Relaxed point defects in SrCaO2 (P4/mmm)

Each is one defect in a periodic cell, named by the atoms that it adds and removes. Nearby atoms may have rearranged, and its site needn't be the most stable one. Unless it was free, the lattice is the bulk crystal's, which may come from another functional.

O in place of one Ca atom (Ca15O33Sr16, charge -1, atomic moments summing to 0.9 μB), loosely relaxed in r2SCAN:
64
Lattice="-7.0676 -7.0676 0 7.0676 -7.0676 0 0 -7.0676 9.986" pbc="T T T"
Sr 0.025 -14.111 0.022
Sr 0.038 -10.658 0.04
Sr 3.462 -10.664 0.021
Sr 3.534 -7.095 0.009
Sr -3.592 -7.047 0.021
O -1.79 -5.327 0.007
O 1.746 -5.319 0.039
O 5.294 -5.313 0.012
Sr -0.038 -3.536 0.014
O 1.75 -1.779 0.015
O -0.149 -14.268 2.493
Ca -1.715 -12.364 2.496
O 2.585 -10.931 2.496
O -3.576 -10.65 2.492
O 4 -10.604 2.493
O -0.248 -10.445 2.494
Ca -1.843 -8.88 2.493
Ca -5.313 -8.801 2.493
Ca 1.622 -8.761 2.493
Ca 5.358 -8.761 2.495
O -3.374 -7.239 2.493
O 0.005 -7.071 2.492
O 3.467 -7.138 2.492
Ca -1.71 -5.47 2.493
Ca 1.773 -5.283 2.495
O 0.026 -3.572 2.492
Sr 0.041 -10.658 4.946
O 1.747 -5.319 4.947
Sr 0.025 -14.111 4.963
Sr 3.478 -14.117 4.964
O -1.773 -12.38 4.974
Sr 3.463 -10.664 4.965
Sr -3.538 -10.608 4.988
Sr 7.03 -10.604 4.97
O -1.784 -8.858 5.047
O 5.275 -8.854 5
O -5.317 -8.847 4.977
O 1.747 -8.84 4.993
Sr -0.036 -7.101 5.015
Sr 3.533 -7.095 4.976
O -1.788 -5.329 4.984
O 1.75 -12.398 5.357
Ca -5.312 -12.384 7.399
O -0.032 -17.677 7.471
Ca -1.783 -15.92 7.482
Ca 1.747 -15.918 7.488
O -3.536 -14.174 7.467
O -0.038 -14.168 7.49
O 3.53 -14.172 7.503
Ca -1.784 -12.386 7.483
Ca 5.282 -12.385 7.492
O -3.54 -10.607 7.489
O -0.034 -10.61 7.5
O 3.527 -10.608 7.482
Ca -1.782 -8.853 7.493
Ca 1.747 -8.849 7.487
O -0.035 -7.102 7.481
Ca 1.752 -12.382 7.573
O -5.32 -12.395 9.616
O -1.787 -15.923 9.928
O 1.745 -15.907 9.984
Sr -0.038 -14.167 9.955
Sr 3.53 -10.607 9.983
O -1.793 -8.853 9.973

O in place of one Ca atom (Ca15O33Sr16, charge -3, atomic moments summing to 0.9 μB), loosely relaxed in r2SCAN:
64
Lattice="-7.0676 -7.0676 0 7.0676 -7.0676 0 0 -7.0676 9.986" pbc="T T T"
Sr -0.006 -7.125 0.031
Sr -3.571 -7.027 0.014
O 1.78 -5.315 0.029
Sr -3.565 -3.599 0.011
Sr -0.004 -3.518 0
Sr 0.084 -14.036 0.169
Sr 0.091 -10.722 0.221
O -0.041 -14.677 2.489
Ca -1.928 -12.412 2.495
O 0.276 -12.234 2.481
O -3.521 -10.632 2.485
O 3.69 -10.468 2.487
O 0.006 -9.911 2.489
Ca 5.319 -8.928 2.486
Ca -5.251 -8.838 2.488
Ca -1.812 -8.774 2.49
Ca 1.906 -8.841 2.49
O -3.399 -7.196 2.486
O 3.528 -7.058 2.485
O -0.027 -6.866 2.485
Ca -1.83 -5.308 2.492
Ca 1.701 -5.3 2.49
O 0.016 -3.636 2.484
Sr 0.085 -14.038 4.805
Sr 0.092 -10.724 4.751
Sr -0.005 -7.121 4.938
O 1.782 -5.315 4.949
O -1.752 -15.913 5.04
Sr 3.497 -14.094 4.955
O -1.804 -12.383 5.012
Sr 3.502 -10.665 4.959
Sr -3.507 -10.588 4.997
O -5.281 -8.846 5.009
O -1.768 -8.847 5.03
O 1.801 -8.846 5.023
Sr 3.563 -7.109 5.005
O -1.752 -5.311 5.01
Sr -0.004 -3.52 4.966
O 1.819 -12.379 5.362
Ca -5.317 -12.382 7.414
O 0.003 -17.675 7.476
Ca -1.728 -15.915 7.493
Ca 1.752 -15.921 7.492
O -3.501 -14.172 7.464
O 0.006 -14.155 7.49
O 3.567 -14.172 7.49
Ca -1.731 -12.382 7.458
Ca 5.338 -12.385 7.51
O -3.495 -10.591 7.461
O 0.003 -10.607 7.478
O 3.569 -10.59 7.495
Ca 1.755 -8.852 7.477
Ca -1.73 -8.847 7.472
O 0.006 -7.089 7.465
Ca 1.755 -12.379 7.554
O -5.249 -12.38 9.603
O -1.769 -15.916 9.936
O 1.802 -15.914 9.943
O -1.75 -12.38 9.95
O 5.265 -12.383 9.943
O -1.753 -8.846 9.93
Sr -3.506 -17.657 9.959
Sr 3.565 -14.175 9.952
O 1.786 -8.847 9.96

Sr in place of one O atom (Ca16O31Sr17, charge +2), loosely relaxed in r2SCAN:
64
Lattice="-7.0676 -7.0676 0 7.0676 -7.0676 0 0 -7.0676 9.986" pbc="T T T"
Sr -3.565 -10.573 0.02
Sr 3.542 -10.578 0.027
Sr -3.522 -7.088 0.027
Sr 3.501 -7.093 0.022
Sr -0.084 -10.514 0.07
O 1.746 -8.859 0.077
O 5.275 -8.857 0.092
O -5.32 -8.806 0.075
O -1.791 -8.81 0.093
Sr 6.982 -7.152 0.071
Sr 0.022 -7.102 0.091
O 1.752 -5.298 0.072
Sr 0.022 -3.495 0.09
Ca -1.79 -12.366 2.394
O -0.064 -14.113 2.546
O -3.535 -10.632 2.487
O -0.062 -10.617 2.545
O 3.508 -10.611 2.525
Ca 1.72 -8.895 2.506
Ca 5.281 -8.873 2.51
Ca -5.347 -8.768 2.504
Ca -1.789 -8.793 2.509
O -3.56 -7.052 2.526
O 0.001 -7.048 2.546
O 3.535 -7.029 2.488
Ca -1.787 -5.298 2.53
Ca 1.76 -5.299 2.454
O 0.001 -3.548 2.545
Ca 1.724 -12.367 2.647
Sr -3.57 -10.401 4.847
Sr 3.499 -7.263 4.846
O 1.714 -15.863 4.977
Sr -0.054 -14.134 5.031
Sr 3.502 -14.104 5.011
O 1.713 -12.366 5.029
O 5.301 -12.366 5.044
Sr -0.055 -10.597 5.031
Sr 3.503 -10.629 5.01
Sr 7.037 -10.574 4.995
O 1.716 -8.868 4.977
O 5.282 -8.858 4.979
O -1.786 -8.806 4.978
Sr -0.031 -7.091 4.996
O -5.206 -12.366 5.244
O -1.872 -12.366 5.397
Ca -3.575 -12.366 6.796
O -0.207 -17.498 7.53
Ca -1.842 -15.914 7.5
Ca 1.725 -15.85 7.517
O -3.586 -14.404 7.506
O 0.119 -14.124 7.55
O 3.486 -14.092 7.512
Ca 1.848 -12.366 7.517
Ca 5.064 -12.368 7.509
O 0.117 -10.605 7.55
O 3.487 -10.641 7.511
O -3.585 -10.328 7.505
Ca 1.727 -8.883 7.516
Ca -1.84 -8.816 7.503
O -0.209 -7.228 7.531
Sr -6.061 -12.363 7.613
Ca -1.183 -12.366 7.734
O -1.743 -12.366 9.974
O 5.311 -12.367 9.964

Sr in place of one O atom (Ca16O31Sr17, charge +4), relaxed in r2SCAN:
64
Lattice="-7.0676 -7.0676 0 7.0676 -7.0676 0 0 -7.0676 9.986" pbc="T T T"
O -5.317 -8.839 0.043
O 5.322 -8.839 0.042
Sr 0.002 -7.133 0.018
O -1.795 -5.32 0.042
O 1.8 -5.32 0.042
Sr 0.002 -3.532 0.007
O -1.638 -12.479 0.508
O 1.646 -12.481 0.507
Sr 0.004 -12.499 2.492
Ca -2.666 -12.361 2.491
Ca 2.671 -12.362 2.492
O -3.693 -10.493 2.493
O 3.697 -10.494 2.493
O 0.002 -10.304 2.494
Ca -5.188 -8.958 2.495
Ca 5.193 -8.959 2.494
Ca -1.752 -8.831 2.494
Ca 1.756 -8.832 2.494
O -3.375 -7.209 2.493
O 3.38 -7.21 2.493
O 0.002 -7.026 2.493
Ca -1.554 -5.33 2.492
Ca 1.559 -5.33 2.492
O 0.003 -3.497 2.491
O -1.641 -12.479 4.478
O 1.646 -12.48 4.477
O -5.32 -8.839 4.945
O 5.325 -8.839 4.945
O -1.798 -5.321 4.942
O 1.802 -5.321 4.942
Sr -3.523 -10.597 5.019
Sr 0.003 -10.588 5.043
Sr 3.53 -10.598 5.019
Sr -3.53 -7.134 5.008
Sr 0.001 -7.132 4.969
Sr 3.537 -7.134 5.007
Sr 0.001 -3.536 4.975
O -1.774 -8.879 5.063
O 1.779 -8.878 5.063
Sr 0.002 -14.21 5.215
Ca -5.291 -12.393 7.305
Ca 5.296 -12.394 7.304
O 0.003 -7.046 7.439
O 0.003 -17.742 7.474
Ca -1.783 -15.952 7.52
Ca 1.788 -15.952 7.52
O -3.531 -14.116 7.485
O 0.002 -14.118 7.532
O 3.534 -14.114 7.485
O -3.53 -10.672 7.487
O 0.002 -10.675 7.498
O 3.535 -10.672 7.488
Ca -1.782 -8.882 7.451
Ca 1.787 -8.882 7.453
Ca -1.77 -12.395 7.666
Ca 1.775 -12.394 7.666
Sr 0.002 -7.142 9.753
Sr 0.003 -17.657 9.933
O -1.773 -15.945 9.909
O 1.779 -15.945 9.908
Sr -3.531 -14.197 9.965
Sr 3.537 -14.197 9.965
Sr -3.542 -10.6 9.955
Sr 3.547 -10.6 9.955

Sr in place of one O atom (Ca16O31Sr17, charge -2), loosely relaxed in r2SCAN:
64
Lattice="-7.0676 -7.0676 0 7.0676 -7.0676 0 0 -7.0676 9.986" pbc="T T T"
Sr -0.013 -10.636 0.019
O -1.781 -8.836 0.006
O 1.755 -8.833 0
Sr -3.581 -7.067 0.016
Sr -0.015 -7.067 0.017
Sr 3.558 -7.067 0.02
O -1.781 -5.299 0.005
O 1.755 -5.302 0
Sr -0.013 -3.499 0.018
Sr -0.012 -14.135 2.523
Ca -1.86 -12.283 2.501
Ca 1.835 -12.285 2.488
O -3.547 -10.6 2.497
O 3.521 -10.602 2.497
O -0.013 -10.465 2.496
Ca -5.233 -8.918 2.488
Ca 5.208 -8.919 2.501
Ca -1.764 -8.817 2.493
Ca 1.737 -8.816 2.497
O -3.419 -7.068 2.498
O -0.014 -7.067 2.495
O 3.392 -7.067 2.494
Ca -1.764 -5.318 2.494
Ca 1.737 -5.319 2.497
O -0.013 -3.67 2.496
Sr -0.013 -17.634 4.971
Sr -3.512 -14.136 4.974
Sr 3.484 -14.136 4.971
O 5.286 -12.37 4.992
Sr -3.548 -10.602 5.003
Sr -0.013 -10.636 4.972
Sr 3.52 -10.601 5.004
O -1.782 -8.833 4.992
O 1.755 -8.837 4.984
Sr -0.012 -7.068 4.971
O 1.754 -5.299 4.984
O -1.811 -15.934 5.123
O 1.784 -15.932 5.13
O -1.811 -12.336 5.122
O 1.785 -12.339 5.13
Sr -0.017 -14.135 5.161
O -0.009 -7.068 7.419
O -0.012 -17.669 7.488
Ca -1.791 -15.913 7.513
Ca 1.764 -15.915 7.514
O -3.545 -14.135 7.488
O 3.522 -14.135 7.489
Ca -5.302 -12.36 7.463
Ca -1.792 -12.358 7.513
Ca 1.764 -12.357 7.514
Ca 5.279 -12.355 7.463
O -3.547 -10.601 7.489
O -0.012 -10.602 7.489
O 3.521 -10.602 7.49
Ca -1.789 -8.847 7.463
Ca 1.766 -8.842 7.463
O -0.015 -14.136 7.556
O 5.258 -12.338 9.848
O -1.81 -8.865 9.848
Sr -0.009 -7.068 9.817
O -5.281 -12.336 9.853
O 1.787 -8.866 9.852
Sr 3.522 -17.669 9.975
Sr 3.522 -10.602 9.975

Sr in place of one O atom (Ca16O31Sr17, charge -4), relaxed in r2SCAN:
64
Lattice="-7.0676 -7.0676 0 7.0676 -7.0676 0 0 -7.0676 9.986" pbc="T T T"
Sr -0.017 -10.666 0.032
O -1.784 -8.841 0.009
O 1.76 -8.835 0.006
Sr -3.61 -7.068 0.031
Sr -0.017 -7.068 0.033
Sr 3.593 -7.068 0.044
O -1.785 -5.294 0.009
O 1.76 -5.3 0.006
Sr -0.017 -3.469 0.032
Sr -0.014 -14.134 2.5
Ca -1.919 -12.223 2.522
Ca 1.894 -12.225 2.469
O -3.545 -10.599 2.496
O 3.523 -10.604 2.496
O -0.014 -10.364 2.496
Ca -5.173 -8.977 2.468
Ca 5.15 -8.98 2.521
Ca -1.742 -8.797 2.493
Ca 1.715 -8.796 2.498
O -3.289 -7.067 2.495
O -0.012 -7.068 2.496
O 3.262 -7.067 2.495
Ca -1.742 -5.338 2.494
Ca 1.714 -5.339 2.498
O -0.014 -3.771 2.495
Sr 3.448 -14.136 4.948
Sr -0.008 -17.604 4.959
Sr -3.483 -14.136 4.958
O 5.281 -12.368 4.987
Sr -0.008 -10.667 4.959
Sr -3.55 -10.601 5.026
Sr 3.519 -10.602 5.026
O -1.787 -8.835 4.987
O 1.758 -8.841 4.981
Sr -0.011 -7.068 4.958
O 1.758 -5.295 4.981
O -1.833 -15.96 5.213
O 1.811 -15.961 5.246
Sr -0.014 -14.135 5.212
O -1.834 -12.311 5.212
O 1.812 -12.31 5.245
Ca -5.297 -12.356 7.439
Ca 5.274 -12.35 7.431
Ca -1.795 -8.852 7.431
Ca 1.771 -8.846 7.439
O -0.008 -7.067 7.377
O -0.013 -17.669 7.489
Ca -1.797 -15.915 7.54
Ca 1.768 -15.92 7.547
O -3.546 -14.135 7.488
O 3.521 -14.135 7.49
Ca -1.798 -12.356 7.539
Ca 1.768 -12.351 7.547
O -3.545 -10.611 7.489
O -0.014 -10.601 7.489
O 3.523 -10.592 7.489
O -0.013 -14.135 7.599
O 5.231 -12.31 9.736
O -1.837 -8.893 9.736
O -5.26 -12.311 9.766
O 1.808 -8.892 9.766
Sr -0.012 -7.067 9.764
Sr -3.545 -10.601 9.952
Sr 3.523 -10.602 9.952

Sr in place of one O atom (Ca16O31Sr17, charge +3, atomic moments summing to 0.2 μB), loosely relaxed in r2SCAN:
64
Lattice="-7.0676 -7.0676 0 7.0676 -7.0676 0 0 -7.0676 9.986" pbc="T T T"
O -1.762 -12.366 0.009
Sr 3.564 -10.566 0.047
O 1.742 -8.905 0.043
O -5.326 -8.76 0.043
Sr -3.504 -7.097 0.046
Sr 3.493 -7.076 0.03
O 1.743 -5.298 0.047
Sr 3.494 -3.521 0.03
Sr -0.141 -10.507 0.083
O 5.264 -8.872 0.079
O -1.803 -8.791 0.077
Sr 6.927 -7.157 0.082
Sr 0.045 -7.099 0.106
O -1.749 -5.298 0.052
Sr 0.045 -3.498 0.107
O -0.038 -14.105 2.535
Ca -1.796 -12.366 2.505
O -3.558 -10.595 2.473
O -0.036 -10.628 2.536
O 3.487 -10.629 2.527
Ca 1.706 -8.916 2.496
Ca 5.291 -8.887 2.521
Ca -1.777 -8.778 2.52
Ca -5.361 -8.749 2.495
O -0.008 -7.065 2.55
O 3.51 -7.069 2.473
O -3.58 -7.037 2.527
Ca 1.752 -5.299 2.495
Ca -1.787 -5.299 2.551
O -0.006 -3.533 2.551
Ca 1.719 -12.366 2.703
Sr -3.599 -10.311 4.789
Sr 3.469 -7.352 4.789
O 1.702 -15.842 5.003
Sr -0.055 -14.134 5.041
Sr 3.507 -14.085 5.03
O 1.715 -12.366 5.04
O 5.298 -12.365 5.049
Sr -0.055 -10.598 5.041
Sr 3.507 -10.647 5.03
Sr 7.033 -10.581 5.009
O 1.702 -8.89 5.003
O 5.28 -8.865 4.994
O -1.788 -8.798 4.994
Sr -0.035 -7.083 5.009
O -1.849 -12.366 5.091
O -5.226 -12.366 5.157
Ca -3.467 -12.365 6.495
Ca -1.826 -15.914 7.506
Ca 1.733 -15.855 7.531
O -3.585 -14.251 7.53
O 3.481 -14.116 7.521
Ca 1.834 -12.366 7.523
Ca 5.115 -12.365 7.529
O 3.481 -10.615 7.52
O -3.584 -10.479 7.531
Ca 1.734 -8.877 7.531
Ca -1.827 -8.817 7.507
O -0.175 -17.58 7.551
O 0.054 -14.137 7.563
O 0.055 -10.594 7.564
O -0.176 -7.151 7.55
Sr -5.853 -12.366 7.665
Ca -1.252 -12.365 7.826

Sr in place of one O atom (Ca16O31Sr17, charge -1, atomic moments summing to 0.5 μB), relaxed in r2SCAN:
64
Lattice="-7.0676 -7.0676 0 7.0676 -7.0676 0 0 -7.0676 9.986" pbc="T T T"
Sr -0.014 -10.632 0.011
Sr -3.563 -7.067 0.012
Sr -0.014 -7.063 0.009
Sr 3.543 -7.067 0.019
O -1.78 -5.29 0.005
O 1.754 -5.291 0.004
Sr -0.015 -3.487 0.021
Sr -0.014 -14.137 2.498
Ca -1.923 -12.193 2.505
Ca 1.895 -12.193 2.488
O -3.548 -10.599 2.497
O 3.521 -10.602 2.497
O -0.013 -10.446 2.487
Ca -5.174 -9.007 2.486
Ca 5.147 -9.011 2.504
Ca -1.745 -8.789 2.493
Ca 1.72 -8.788 2.496
O -3.42 -7.07 2.494
O -0.012 -7.068 2.496
O 3.397 -7.066 2.498
Ca -1.746 -5.347 2.495
Ca 1.721 -5.347 2.497
O -0.012 -3.69 2.505
Sr -0.011 -17.638 4.98
Sr 3.499 -14.135 4.973
O 5.288 -12.364 4.997
Sr -3.555 -10.598 5.027
Sr -0.01 -10.648 4.971
Sr 3.524 -10.598 5.026
O -1.781 -8.845 4.988
O 1.754 -8.843 4.985
Sr -0.015 -7.072 4.981
Sr 3.539 -7.067 4.98
O 1.751 -5.298 4.996
O -1.801 -15.913 5.071
O 1.775 -15.916 5.099
O -1.828 -12.343 5.11
O 1.802 -12.342 5.129
Sr -0.014 -14.119 5.209
O -0.007 -7.072 7.422
O -0.014 -17.668 7.489
Ca -1.796 -15.912 7.516
Ca 1.767 -15.917 7.517
O -3.548 -14.135 7.489
O 3.52 -14.135 7.489
Ca -5.298 -12.355 7.461
Ca -1.797 -12.351 7.518
Ca 5.277 -12.356 7.46
Ca 1.768 -12.348 7.522
O -3.557 -10.601 7.491
O -0.014 -10.602 7.489
O 3.533 -10.602 7.489
Ca -1.793 -8.854 7.455
Ca 1.771 -8.854 7.459
O -0.016 -14.131 7.555
O -1.828 -8.861 9.848
Sr -0.012 -7.085 9.766
O -5.292 -12.358 9.906
O 5.268 -12.354 9.879
O 1.804 -8.859 9.867
O -1.778 -15.907 9.981
O 1.753 -15.905 9.981
Sr -3.552 -10.604 9.953
Sr 3.529 -10.607 9.953

Sr in place of one O atom (Ca16O31Sr17, charge -3, atomic moments summing to 0.4 μB), loosely relaxed in r2SCAN:
64
Lattice="-7.0676 -7.0676 0 7.0676 -7.0676 0 0 -7.0676 9.986" pbc="T T T"
Sr -0.016 -10.653 0.029
O -1.78 -8.837 0.01
O 1.756 -8.835 0
Sr -3.591 -7.068 0.021
Sr -0.013 -7.067 0.019
Sr 3.566 -7.068 0.028
O -1.781 -5.298 0.009
O 1.757 -5.3 0
Sr -0.016 -3.484 0.029
Sr -0.013 -14.136 2.485
Ca -1.91 -12.237 2.515
Ca 1.884 -12.239 2.48
O -3.548 -10.603 2.494
O 3.519 -10.602 2.494
O -0.012 -10.389 2.495
Ca -5.181 -8.964 2.48
Ca 5.156 -8.967 2.513
Ca -1.752 -8.801 2.495
Ca 1.725 -8.796 2.5
O -3.363 -7.067 2.497
O -0.015 -7.068 2.496
O 3.341 -7.067 2.493
Ca -1.75 -5.334 2.496
Ca 1.724 -5.339 2.499
O -0.012 -3.744 2.495
Sr -0.011 -17.619 4.96
Sr -3.503 -14.137 4.968
Sr 3.475 -14.136 4.962
O 5.285 -12.369 4.994
Sr -0.011 -10.653 4.961
Sr -3.55 -10.6 5.013
Sr 3.519 -10.601 5.014
O -1.782 -8.834 4.994
O 1.754 -8.838 4.985
Sr -0.011 -7.067 4.972
O 1.755 -5.298 4.984
O -1.826 -15.946 5.165
O 1.798 -15.941 5.183
Sr -0.018 -14.135 5.186
O -1.828 -12.325 5.164
O 1.799 -12.329 5.183
O -0.006 -7.068 7.405
O -0.012 -17.668 7.488
Ca -1.795 -15.914 7.523
Ca 1.763 -15.918 7.526
O -3.546 -14.134 7.488
O 3.521 -14.135 7.488
Ca -5.3 -12.356 7.458
Ca -1.794 -12.356 7.523
Ca 1.762 -12.354 7.526
Ca 5.281 -12.353 7.453
O -3.547 -10.603 7.488
O -0.013 -10.601 7.488
O 3.521 -10.601 7.487
Ca -1.789 -8.85 7.454
Ca 1.77 -8.846 7.458
O -0.019 -14.136 7.572
O -5.266 -12.324 9.816
O 5.242 -12.33 9.795
O -1.824 -8.873 9.797
O 1.8 -8.879 9.816
Sr -0.008 -7.067 9.792
Sr -3.543 -10.6 9.961
Sr 3.524 -10.601 9.961

Ca in place of one O atom (Ca17O31Sr16, charge +2), loosely relaxed in r2SCAN:
64
Lattice="-7.0676 -7.0676 0 7.0676 -7.0676 0 0 -7.0676 9.986" pbc="T T T"
O -1.762 -12.366 0.042
Sr -0.028 -10.582 0.023
O -1.758 -8.882 0.045
O 5.308 -8.783 0.044
Sr -0.037 -7.061 0.025
Sr 7.04 -7.086 0.022
Sr 3.507 -7.016 0.046
O 1.719 -5.298 0.027
Sr 3.509 -3.583 0.047
Sr -0.035 -3.533 0.025
O 1.721 -8.793 0.059
O 1.724 -1.803 0.06
Sr 3.539 -10.328 0.219
Sr -3.524 -7.336 0.218
O 0 -14.118 2.508
Ca -1.77 -12.367 2.514
O -3.552 -10.603 2.529
O -0.003 -10.612 2.509
Ca 1.728 -8.782 2.55
O -0.054 -7.052 2.497
O 3.513 -7.061 2.53
Ca 1.729 -5.296 2.514
O -0.059 -3.544 2.495
O 3.515 -10.596 2.569
Ca -5.342 -8.886 2.551
Ca -1.773 -8.892 2.562
Ca 5.295 -8.766 2.562
O -3.558 -7.067 2.566
Ca -1.815 -5.303 2.59
Ca 1.762 -12.364 2.674
Sr 6.989 -10.552 4.943
Sr -0.082 -7.112 4.943
O -1.793 -15.867 4.991
Sr 0.026 -14.178 4.97
Sr 3.514 -14.164 5.035
Sr -3.553 -14.119 5.024
O 1.748 -12.366 5.04
O 5.271 -12.365 4.997
Sr -3.554 -10.614 5.023
Sr 0.027 -10.554 4.971
Sr 3.512 -10.568 5.035
O -5.322 -8.866 4.992
O -1.793 -8.866 4.989
O 1.744 -8.798 4.993
O 1.7 -5.299 4.993
O -1.735 -12.366 5.063
Ca -5.93 -12.366 7.187
Ca -1.197 -12.367 7.282
O -0.163 -17.66 7.476
Ca -1.802 -15.935 7.505
Ca 1.751 -15.873 7.517
O -3.568 -14.336 7.518
O 0.097 -14.156 7.494
O 3.508 -14.107 7.53
Ca 1.878 -12.366 7.524
Ca 5.148 -12.365 7.522
O 0.097 -10.578 7.494
O 3.509 -10.623 7.531
O -3.564 -10.394 7.518
Ca 1.751 -8.862 7.518
Ca -1.804 -8.795 7.505
O -0.167 -7.069 7.476
Ca -3.567 -12.366 8.372
O -1.904 -12.364 9.787

Ca in place of one O atom (Ca17O31Sr16, charge +4), relaxed in r2SCAN:
64
Lattice="-7.0676 -7.0676 0 7.0676 -7.0676 0 0 -7.0676 9.986" pbc="T T T"
O 1.778 -12.374 0.033
O -1.755 -8.871 0.046
O -5.289 -8.829 0.033
Sr -3.543 -7.068 0.018
Sr 0.05 -7.068 0.024
O -1.755 -5.264 0.046
O -1.668 -12.555 0.597
O 5.4 -8.647 0.597
Ca 1.868 -12.254 2.493
Ca -1.758 -11.471 2.495
O 3.423 -10.772 2.497
O -3.646 -10.431 2.497
O 0.148 -10.434 2.497
Ca 5.31 -9.731 2.495
Ca -5.199 -8.949 2.494
Ca 1.748 -8.817 2.493
Ca -1.759 -8.625 2.492
O -3.589 -7.068 2.497
O -0.076 -7.068 2.498
O 3.18 -7.068 2.497
Ca 5.239 -7.067 2.496
Ca -1.758 -5.51 2.492
Ca 1.748 -5.319 2.493
O 0.148 -3.702 2.497
O -1.668 -12.557 4.393
O 5.4 -8.647 4.393
O -1.756 -8.87 4.938
O -1.756 -5.265 4.938
Sr -3.56 -14.135 5.048
Sr 3.523 -14.135 4.979
O 1.778 -12.373 4.953
Sr -7.016 -10.586 5.005
Sr -3.543 -10.618 5.013
Sr 0.052 -10.617 5.005
Sr 3.524 -10.585 5.013
O -5.289 -8.83 4.953
Sr 0.048 -7.067 4.973
O -5.278 -12.355 5.074
O 1.79 -8.848 5.075
Sr 0.065 -14.136 5.186
Ca 5.316 -12.366 7.281
Ca -1.752 -8.837 7.281
O -0.042 -17.67 7.492
Ca 1.796 -15.915 7.511
O -3.475 -14.135 7.504
O -0.044 -14.135 7.526
O 3.596 -14.136 7.481
Ca -5.27 -12.354 7.462
Ca 1.797 -12.356 7.511
O -3.471 -10.598 7.491
O -0.041 -10.602 7.491
O 3.598 -10.604 7.492
Ca 1.798 -8.849 7.462
O -0.044 -7.068 7.459
Ca -1.753 -15.906 7.686
Ca -1.753 -12.365 7.686
Sr 0.066 -7.067 9.801
O 1.791 -15.917 9.901
Sr 3.505 -14.135 9.94
O 1.791 -12.354 9.9
Sr 0.053 -17.683 9.978
Sr 3.524 -17.655 9.969
Sr 0.053 -10.587 9.978
Sr 3.523 -10.614 9.969

Ca in place of one O atom (Ca17O31Sr16, charge -2), loosely relaxed in r2SCAN:
64
Lattice="-7.0676 -7.0676 0 7.0676 -7.0676 0 0 -7.0676 9.986" pbc="T T T"
Sr 0.048 -7.066 0.009
Sr 3.645 -7.071 0.05
Ca -1.715 -11.938 2.196
Ca 5.34 -9.267 2.198
O -0.019 -10.39 2.401
O -0.021 -3.739 2.401
Ca 1.831 -12.321 2.486
O 3.525 -10.672 2.461
O -3.536 -10.541 2.46
Ca -5.224 -8.888 2.487
Ca 1.758 -8.806 2.498
Ca -1.754 -8.746 2.492
O -3.538 -7.065 2.501
O -0.036 -7.069 2.501
O 3.29 -7.067 2.537
Ca -1.749 -5.386 2.49
Ca 1.753 -5.328 2.5
Ca -1.662 -14.134 3.458
Sr 0.007 -17.558 4.919
Sr 0.005 -10.715 4.921
O -5.357 -12.318 5.017
Sr -3.498 -10.647 4.983
Sr 3.57 -10.554 4.984
O -1.736 -8.871 4.961
O 1.708 -8.886 5.017
Sr -3.464 -7.069 4.998
Sr -0.026 -7.066 4.991
O -1.738 -5.264 4.961
O -1.797 -15.787 5.117
O -1.799 -12.483 5.12
O 1.902 -12.335 5.097
O -5.167 -8.866 5.099
Sr 3.316 -7.069 5.15
Sr 0.242 -14.134 5.174
O 0.02 -17.64 7.441
O 0.023 -10.629 7.443
Ca -1.755 -15.887 7.482
Ca 1.845 -15.898 7.5
O -3.579 -14.134 7.542
O 3.581 -14.136 7.501
Ca -1.753 -12.382 7.482
Ca 1.845 -12.373 7.5
Ca -5.341 -12.34 7.478
Ca 5.315 -12.34 7.454
O -3.525 -10.635 7.466
O 3.543 -10.569 7.466
Ca -1.753 -8.864 7.455
Ca 1.729 -8.862 7.478
O -0.002 -7.068 7.468
O 0.077 -14.135 7.556
O -1.75 -19.291 9.827
O -1.744 -8.976 9.827
Sr 0.059 -17.599 9.901
Sr -3.554 -10.658 9.918
Sr 0.058 -10.678 9.903
Sr 3.509 -10.54 9.917
O 1.735 -19.438 9.97
O -1.76 -15.873 9.976
O 1.841 -15.892 9.975
Sr -3.547 -14.137 9.98
Sr 7.022 -14.129 9.966
O -1.763 -12.399 9.973
O 1.845 -12.38 9.976
O 1.729 -8.83 9.971

Ca in place of one O atom (Ca17O31Sr16, charge -4), relaxed in r2SCAN:
64
Lattice="-7.0676 -7.0676 0 7.0676 -7.0676 0 0 -7.0676 9.986" pbc="T T T"
Sr -0.002 -10.657 0.029
O -1.769 -8.84 0.006
Sr -3.587 -7.067 0.028
Sr -0.001 -7.068 0.027
Sr 3.599 -7.067 0.037
O -1.769 -5.295 0.007
Sr -0.001 -3.477 0.027
Ca 0.002 -14.135 2.494
Ca -1.894 -12.237 2.519
Ca 1.894 -12.233 2.471
O -3.533 -10.601 2.494
O 3.536 -10.601 2.494
O 0.004 -10.396 2.495
Ca -5.172 -8.966 2.471
Ca 5.179 -8.97 2.52
Ca -1.732 -8.803 2.49
Ca 1.737 -8.802 2.495
O -3.31 -7.069 2.496
O 0.002 -7.067 2.495
O 3.313 -7.066 2.492
Ca -1.734 -5.333 2.491
Ca 1.736 -5.332 2.496
O 0 -3.739 2.494
Sr 0.005 -17.612 4.96
Sr -3.478 -14.135 4.96
Sr 3.472 -14.134 4.951
O -5.296 -12.362 4.981
Sr 0.004 -10.657 4.96
Sr -3.534 -10.602 5.018
Sr 3.533 -10.603 5.019
O -1.772 -8.834 4.987
O 1.773 -8.84 4.979
Sr 0.006 -7.068 4.963
O -1.77 -5.302 4.989
O -1.814 -15.953 5.178
O 1.817 -15.952 5.205
Sr -0.005 -14.136 5.184
O -1.813 -12.318 5.18
O 1.815 -12.318 5.205
Ca -5.284 -12.359 7.446
Ca 5.29 -12.352 7.442
Ca -1.775 -8.85 7.44
Ca 1.783 -8.843 7.446
O 0.002 -7.066 7.39
O 0.002 -17.669 7.487
Ca -1.779 -15.913 7.525
Ca 1.778 -15.916 7.531
O -3.531 -14.136 7.487
O 3.536 -14.136 7.487
Ca -1.781 -12.359 7.526
Ca 1.781 -12.355 7.532
O -3.533 -10.607 7.487
O 0.003 -10.603 7.486
O 3.535 -10.595 7.487
O 0 -14.135 7.583
O -5.251 -12.317 9.791
O 5.255 -12.319 9.767
O -1.812 -8.885 9.764
O 1.817 -8.885 9.791
Sr 0.009 -7.068 9.789
O 1.776 -15.901 9.984
O 1.775 -12.369 9.985
Sr -3.529 -10.602 9.956
Sr 3.539 -10.601 9.955
